Relaxed surfaces of TiSe4Li4 (Pnma)

Miller indices refer to the conventional cell with roughly a = 14.6 Å, b = 8.1 Å, c = 6.5 Å. A slab's termination, or an adsorbate's site, needn't be the most stable one. Unless it was free, the lattice is the bulk crystal's, which may come from another functional.

A (001) slab (32 Li, 32 Se and 8 Ti atoms), relaxed in r2SCAN+rVV10:
72
Lattice="8.3925 0 0 0 14.5686 0 0 0 30.7034" pbc="T T F"
Li 4.124 0.113 7.948
Se 6.204 1.182 8.842
Se 4.298 12.366 8.813
Se 8.197 12.255 8.909
Se 2.187 1.349 9.039
Li 8.318 2.198 9.511
Li 1.983 13.323 9.492
Ti 6.3 13.396 9.582
Li 4.296 2.488 9.747
Li 4.294 7.22 11.213
Ti 2.109 1.265 11.449
Li 4.123 12.023 11.377
Li 6.256 1.246 11.492
Li 8.377 12.042 11.454
Se 6.251 13.37 12.003
Se 0.081 2.332 12.08
Se 2.163 6.233 12.09
Se 4.142 9.557 12.114
Se 4.092 2.318 12.244
Se 6.249 5.977 12.238
Se 0.165 9.647 12.18
Se 2.083 13.563 12.152
Li 0.11 4.821 12.705
Li 6.428 8.516 12.775
Li 4.081 4.733 12.919
Ti 2.104 8.527 12.856
Li 4.251 14.46 13.681
Li 8.315 14.527 13.678
Ti 6.298 6.028 14.639
Li 2.132 6.057 14.721
Li 4.311 9.799 14.728
Li 8.383 9.806 14.764
Se 2.145 8.517 15.249
Se 6.261 1.012 15.305
Se 8.31 4.974 15.329
Se 8.27 12.287 15.255
Se 4.319 5.002 15.449
Se 6.328 8.296 15.399
Se 4.279 12.258 15.374
Se 2.051 1.233 15.454
Li 4.206 2.522 15.939
Li 8.278 2.515 15.975
Li 2.065 13.341 15.982
Ti 6.291 13.312 16.064
Li 4.274 7.243 17.025
Li 8.338 7.176 17.022
Ti 2.093 1.243 17.847
Li 0.115 12.017 17.784
Li 6.16 1.232 17.928
Li 4.086 12.105 17.998
Se 4.031 2.363 18.524
Se 0.105 9.603 18.46
Se 6.34 13.261 18.466
Se 0.054 2.273 18.589
Se 2.114 6.279 18.552
Se 4.116 9.616 18.623
Se 2.033 13.518 18.613
Se 6.338 6.086 18.7
Li 4.212 4.758 19.25
Li 6.332 8.531 19.211
Li 0.073 4.739 19.327
Ti 2.087 8.55 19.254
Li 8.295 14.504 19.49
Li 8.292 9.772 20.956
Ti 6.289 6.112 21.121
Li 2.213 6.039 21.211
Li 4.27 9.482 21.192
Se 2.009 8.633 21.665
Se 4.392 4.97 21.794
Se 8.29 5.082 21.891
Se 6.385 8.467 21.861
Li 0.072 7.397 22.756

A (101) slab (32 Li, 32 Se and 8 Ti atoms), relaxed in r2SCAN+rVV10:
72
Lattice="8.3925 0 0 0 15.9129 0 0 0 26.4212" pbc="T T F"
Se 8.185 14.316 7.838
Se 4.271 14.542 7.811
Li 4.283 9.014 7.85
Li 4.115 1.079 8.036
Se 2.212 7.629 8.304
Se 6.207 7.407 8.388
Li 0.076 6.403 8.456
Li 4.116 6.028 8.553
Li 1.928 15.188 8.789
Ti 6.301 15.156 8.904
Se 6.252 1.686 9.152
Se 2.146 1.849 9.417
Se 4.109 10.706 9.701
Se 0.172 10.709 9.779
Li 6.388 9.52 9.915
Ti 2.107 9.429 9.957
Li 8.378 13.236 10.139
Li 4.09 13.305 10.05
Li 8.281 2.65 10.287
Li 4.335 2.652 10.519
Ti 6.29 6.458 10.608
Se 8.31 5.225 10.739
Li 2.146 6.421 10.687
Se 4.32 5.165 10.902
Se 6.237 14.193 11.129
Se 2.065 14.343 11.339
Li 6.269 0.736 11.597
Ti 2.1 0.8 11.578
Se 2.143 8.459 12.148
Se 6.32 8.227 12.207
Li 0.006 9.902 12.239
Li 4.288 9.916 12.212
Se 0.078 1.482 12.633
Se 4.091 1.408 12.731
Li 0.02 6.646 13.184
Li 4.216 6.692 13.237
Li 4.21 14.593 13.163
Li 0.014 14.658 13.258
Se 8.287 11.93 13.69
Se 4.274 11.856 13.788
Li 0.092 3.422 14.209
Li 4.202 3.436 14.182
Se 2.124 5.111 14.214
Se 6.34 4.879 14.273
Ti 6.296 12.538 14.843
Li 2.073 12.602 14.824
Se 6.261 14.908 15.082
Se 2.041 15.057 15.293
Se 0.124 8.173 15.519
Li 6.342 6.917 15.734
Se 4.113 8.113 15.682
Ti 2.094 6.88 15.813
Li 0.139 10.686 15.902
Li 4.084 10.688 16.134
Li 4.181 0.102 16.282
Li 8.286 0.032 16.371
Li 2.191 3.818 16.506
Ti 6.303 3.909 16.464
Se 4.368 2.629 16.642
Se 8.305 2.632 16.72
Se 6.343 11.489 17.004
Se 2.055 11.652 17.269
Ti 2.105 14.095 17.517
Li 6.124 14.063 17.632
Li 8.313 7.31 17.869
Se 2.011 5.93 18.033
Li 4.272 6.935 17.965
Se 6.408 5.709 18.117
Li 8.311 12.259 18.385
Li 0.087 4.324 18.571
Se 0.075 14.709 18.61
Se 3.988 14.935 18.584

A (011) slab (48 Li, 48 Se and 12 Ti atoms), relaxed in r2SCAN+rVV10:
108
Lattice="10.5552 0 0 0 14.5686 0 0 0 29.9693" pbc="T T F"
Se 2.396 1.459 7.317
Se 8.015 6.118 7.477
Li 10.301 7.068 7.747
Li 2.492 13.655 7.916
Li 7.785 8.502 8.267
Se 10.081 9.535 8.46
Se 4.41 12.219 8.632
Se 9.462 2.253 8.697
Se 4.468 5.007 8.709
Li 3.932 2.523 9.008
Ti 1.005 1.367 9.177
Li 9.264 4.632 9.224
Ti 6.479 5.984 9.284
Li 4.285 9.919 9.42
Li 9.582 11.736 9.567
Se 6.006 1.032 9.825
Se 0.657 13.576 9.808
Se 0.845 6.224 9.901
Se 5.992 8.268 10.03
Li 8.632 0.305 10.058
Li 3.513 6.847 10.171
Ti 0.402 8.518 10.422
Ti 5.534 13.365 10.376
Li 2.611 12.146 10.602
Se 2.209 2.3 11.083
Se 2.43 9.592 11.115
Se 7.587 12.256 11.063
Se 7.587 4.978 11.179
Li 7.168 2.557 11.56
Li 7.374 9.778 11.571
Li 1.941 4.65 11.717
Li 4.375 1.294 11.821
Li 9.709 6.067 11.942
Li 1.37 0.076 12.216
Se 9.494 8.582 12.293
Se 4.089 13.372 12.29
Li 6.52 6.992 12.449
Se 9.184 1.27 12.576
Se 3.976 5.988 12.646
Li 8.883 13.366 12.94
Li 3.681 8.482 13.014
Li 0.918 9.845 13.304
Li 6.034 12.104 13.309
Se 0.502 12.304 13.639
Se 5.832 9.599 13.713
Se 5.7 2.261 13.797
Se 0.475 5.047 13.875
Li 0.11 2.573 14.188
Li 5.391 4.692 14.351
Ti 7.736 1.247 14.452
Ti 2.52 6.061 14.538
Li 4.673 0.03 14.9
Se 2.087 1.07 14.908
Se 7.425 6.243 14.938
Se 7.316 13.527 15.031
Li 10.069 7.314 15.07
Se 2.099 8.354 15.062
Ti 1.666 13.346 15.431
Ti 7.005 8.531 15.518
Li 9.35 11.977 15.619
Li 4.076 9.857 15.781
Se 3.711 12.331 16.094
Se 9.041 9.545 16.173
Se 8.909 2.314 16.256
Se 3.684 5.02 16.33
Li 3.268 2.561 16.665
Li 8.707 4.82 16.66
Li 0.505 1.198 16.956
Li 5.858 6.082 17.029
Se 0.21 13.272 17.324
Se 5.558 8.554 17.393
Li 8.221 14.276 17.521
Se 5.247 1.297 17.677
Se 0.097 6.088 17.679
Li 2.816 7.36 17.753
Li 5.032 13.352 18.028
Li 10.366 8.578 18.149
Li 2.245 11.934 18.253
Li 7.368 2.494 18.399
Li 7.573 9.841 18.41
Se 7.154 12.262 18.79
Se 1.756 2.308 18.855
Se 7.154 4.971 18.907
Se 1.977 9.584 18.886
Li 1.575 4.862 19.367
Ti 3.784 1.234 19.548
Ti 9.207 6.081 19.593
Li 0.673 14.132 19.798
Se 8.749 0.984 19.94
Li 6.109 7.59 19.911
Se 8.736 8.317 20.144
Se 3.341 13.508 20.068
Se 3.53 6.292 20.161
Li 5.159 4.451 20.402
Li 10.457 2.635 20.55
Li 5.477 11.916 20.746
Ti 8.262 13.269 20.685
Ti 3.181 8.651 20.792
Li 0.254 9.807 20.962
Se 10.331 4.935 21.337
Se 5.279 9.537 21.273
Se 10.273 12.291 21.26
Se 4.66 2.25 21.51
Li 6.956 1.217 21.702
Li 1.694 6.371 22.053
Li 4.44 14.352 22.222
Se 6.727 13.403 22.492
Se 1.79 8.743 22.652
